Relaxed crystal structures

Ca5O4S (R-3m), relaxed in r2SCAN:
{"group": "R-3m", "cell": {"a": 3.508, "c": 43.328}, "sites": [["S", "3a", 0, 0, 0], ["Ca", "3b", 0, 0, 0.5], ["Ca", "6c", 0, 0, 0.1041], ["Ca", "6c", 0, 0, 0.292], ["O", "6c", 0, 0, 0.198], ["O", "6c", 0, 0, 0.406]]}

CaSb2O4 (C2/m), relaxed in r2SCAN:
{"group": "C2/m", "cell": {"a": 19.469, "b": 4.094, "c": 6.075, "beta": 97.07}, "sites": [["Ca", "4i", 0.2429, 0, 0.2531], ["Sb", "4i", 0.1006, 0, 0.8546], ["Sb", "4i", 0.4073, 0, 0.7033], ["O", "4i", 0.1054, 0, 0.1939], ["O", "4i", 0.1994, 0, 0.8669], ["O", "4i", 0.3104, 0, 0.5944], ["O", "4i", 0.4018, 0, 0.0366]]}

CaSb2O4 (P21/m), relaxed in r2SCAN:
{"group": "P2_1/m", "cell": {"a": 10.012, "b": 4.093, "c": 6.074, "beta": 105.28}, "sites": [["Ca", "2e", 0.486, 0.25, 0.7389], ["Sb", "2e", 0.2017, 0.25, -0.0404], ["Sb", "2e", 0.8143, 0.25, 0.4914], ["O", "2e", 0.2123, 0.25, 0.6259], ["O", "2e", 0.3996, 0.25, 0.0707], ["O", "2e", 0.6217, 0.25, 0.4838], ["O", "2e", 0.8013, 0.25, 0.1515]]}

CaSb2O4 (C2/m), relaxed in r2SCAN:
{"group": "C2/m", "cell": {"a": 19.293, "b": 4.089, "c": 6.153, "beta": 94.44}, "sites": [["Ca", "2a", 0, 0, 0], ["Ca", "2d", 0, 0.5, 0.5], ["Sb", "4i", 0.156, 0, 0.3502], ["Sb", "4i", 0.6533, 0, 0.913], ["O", "4i", 0.1451, 0, 0.0158], ["O", "4i", 0.057, 0, 0.3674], ["O", "4i", 0.5544, 0, 0.8474], ["O", "4i", 0.6562, 0, 0.2426]]}

Ca2Sb2O5 (P21/m), relaxed in r2SCAN:
{"group": "P2_1/m", "cell": {"a": 12.367, "b": 3.972, "c": 5.969, "beta": 91.91}, "sites": [["Ca", "2e", 0.6048, 0.25, 0.4402], ["Ca", "2e", 0.6128, 0.75, 0.9467], ["Sb", "2e", 0.8532, 0.25, 0.0749], ["Sb", "2e", 0.8495, 0.75, 0.6149], ["O", "2e", 0.8387, 0.75, 0.9597], ["O", "2e", 0.694, 0.75, 0.5812], ["O", "2e", 0.6991, 0.25, 0.1102], ["O", "2e", 0.8574, 0.25, 0.7327], ["O", "2e", 0.5024, 0.25, 0.7551]]}

Ca2As2O5 (Pnma), relaxed in r2SCAN:
{"group": "Pnma", "cell": {"a": 13.165, "b": 5.687, "c": 7.087}, "sites": [["Ca", "4c", 0.0629, 0.25, 0.1248], ["Ca", "4c", 0.0744, 0.25, 0.6261], ["As", "4c", 0.3184, 0.25, 0.3821], ["As", "4c", 0.3246, 0.25, 0.8733], ["O", "4c", 0.2725, 0.25, 0.6292], ["O", "8d", 0.0869, 0.5202, 0.3681], ["O", "8d", 0.0929, 0.5201, 0.8822]]}

CaSb2O4 (P21/m), relaxed in r2SCAN:
{"group": "P2_1/m", "cell": {"a": 9.651, "b": 4.093, "c": 6.063, "beta": 91.66}, "sites": [["Ca", "2e", 0.4856, 0.25, 0.7433], ["Sb", "2e", 0.2013, 0.25, 0.0743], ["Sb", "2e", 0.8157, 0.25, 0.3718], ["O", "2e", 0.2097, 0.25, 0.7369], ["O", "2e", 0.3992, 0.25, 0.109], ["O", "2e", 0.6218, 0.25, 0.4353], ["O", "2e", 0.8029, 0.25, 0.0351]]}

CaSb2O4 (Pbcm), relaxed in r2SCAN:
{"group": "Pbcm", "cell": {"a": 6.072, "b": 19.332, "c": 4.092}, "sites": [["Ca", "4d", 0.7553, 0.993, 0.25], ["Sb", "4d", 0.4144, 0.8499, 0.25], ["Sb", "4d", 0.1393, 0.1569, 0.25], ["O", "4d", 0.7524, 0.8553, 0.25], ["O", "4d", 0.3879, 0.9488, 0.25], ["O", "4d", 0.0718, 0.0599, 0.25], ["O", "4d", 0.4749, 0.1531, 0.25]]}

BaCa4O5 (R-3m), relaxed in r2SCAN:
{"group": "R-3m", "cell": {"a": 3.481, "c": 43.165}, "sites": [["Ba", "3a", 0, 0, 0], ["O", "3b", 0, 0, 0.5], ["O", "6c", 0, 0, 0.1035], ["O", "6c", 0, 0, 0.2928], ["Ca", "6c", 0, 0, 0.1982], ["Ca", "6c", 0, 0, 0.4053]]}

Ca2O(SO4) (P21/c), relaxed in r2SCANh:
{"group": "P2_1/c", "cell": {"a": 9.307, "b": 6.88, "c": 6.867, "beta": 108.38}, "sites": [["Ca", "4e", 0.1446, 0.1226, 0.4491], ["Ca", "4e", 0.5239, 0.6327, 0.2071], ["S", "4e", 0.1933, 0.5803, 0.4672], ["O", "4e", 0.1923, 0.4521, 0.6403], ["O", "4e", 0.1199, 0.4664, 0.2785], ["O", "4e", 0.352, 0.6234, 0.4862], ["O", "4e", 0.1084, 0.7589, 0.4675], ["O", "4e", 0.3857, 0.3719, 0.0625]]}

Ca2(SO4)S (Pbcm), relaxed in r2SCAN:
{"group": "Pbcm", "cell": {"a": 6.378, "b": 7.153, "c": 11.082}, "sites": [["Ca", "4c", 0.6496, 0.25, 0], ["Ca", "4d", 0.2089, 0.4317, 0.25], ["S", "4c", 0.1549, 0.25, 0], ["S", "4d", 0.5862, 0.2566, 0.25], ["O", "8e", 1.0208, 0.2186, 0.1067], ["O", "8e", 0.2922, 0.4137, 0.0248]]}

CaSO3 (P63), relaxed in r2SCAN:
{"group": "P6_3", "cell": {"a": 9.72, "c": 6.611}, "sites": [["Ca", "2b", "1/3", "2/3", 0], ["Ca", "6c", 0.2404, 0.0083, 0.2369], ["S", "6c", 0.4162, 0.379, 0.2341], ["S", "2a", 0, 0, -0.0155], ["O", "6c", 0.3385, 0.4754, 0.2283], ["O", "6c", 0.591, 0.4786, 0.2438], ["O", "6c", 0.3645, 0.2697, 0.0594], ["O", "6c", 0.3698, 0.2761, 0.4195]]}

CaSO3 (P-3), relaxed in r2SCAN:
{"group": "P-3", "cell": {"a": 9.705, "c": 6.693}, "sites": [["Ca", "2d", "1/3", "2/3", 0.0034], ["Ca", "6g", 0.2385, 0.0042, 0.2553], ["S", "6g", 0.413, 0.3786, 0.2424], ["S", "1a", 0, 0, 0], ["S", "1b", 0, 0, 0.5], ["O", "6g", 0.332, 0.4717, 0.2273], ["O", "6g", 0.5878, 0.4811, 0.2452], ["O", "6g", 0.3762, 0.2715, 0.0644], ["O", "6g", 0.3553, 0.2738, 0.4191]]}

CaSO3 (P21/c), relaxed in r2SCAN:
{"group": "P2_1/c", "cell": {"a": 9.624, "b": 6.756, "c": 19.322, "beta": 120.17}, "sites": [["Ca", "4e", 0.336, -0.0007, 0.0854], ["Ca", "4e", 0.2278, 0.2515, 0.744], ["Ca", "4e", 1.0081, 0.2698, 0.871], ["Ca", "4e", 0.7549, 0.2381, 0.6332], ["S", "4e", 0.013, 0.0039, 0.7631], ["S", "4e", 0.4115, 0.2402, 0.94], ["S", "4e", 0.6235, 0.2594, 0.769], ["S", "4e", 0.9697, 0.2635, 0.5456], ["O", "4e", 0.3297, 0.2264, 0.9868], ["O", "4e", 0.5854, 0.2758, 0.9908], ["O", "4e", 0.3951, 0.0518, 0.8956], ["O", "4e", 0.3322, 0.3973, 0.8788], ["O", "4e", 0.5346, 0.2591, 0.6807], ["O", "4e", 0.5139, 0.2553, 0.8017], ["O", "4e", 0.7329, 0.4313, 0.7989], ["O", "4e", 0.7264, 0.0788, 0.801], ["O", "4e", 0.1461, 0.2837, 0.5905], ["O", "4e", 0.9061, 0.2213, 0.4603], ["O", "4e", 0.8916, 0.4501, 0.55], ["O", "4e", 0.925, 0.1064, 0.5845]]}
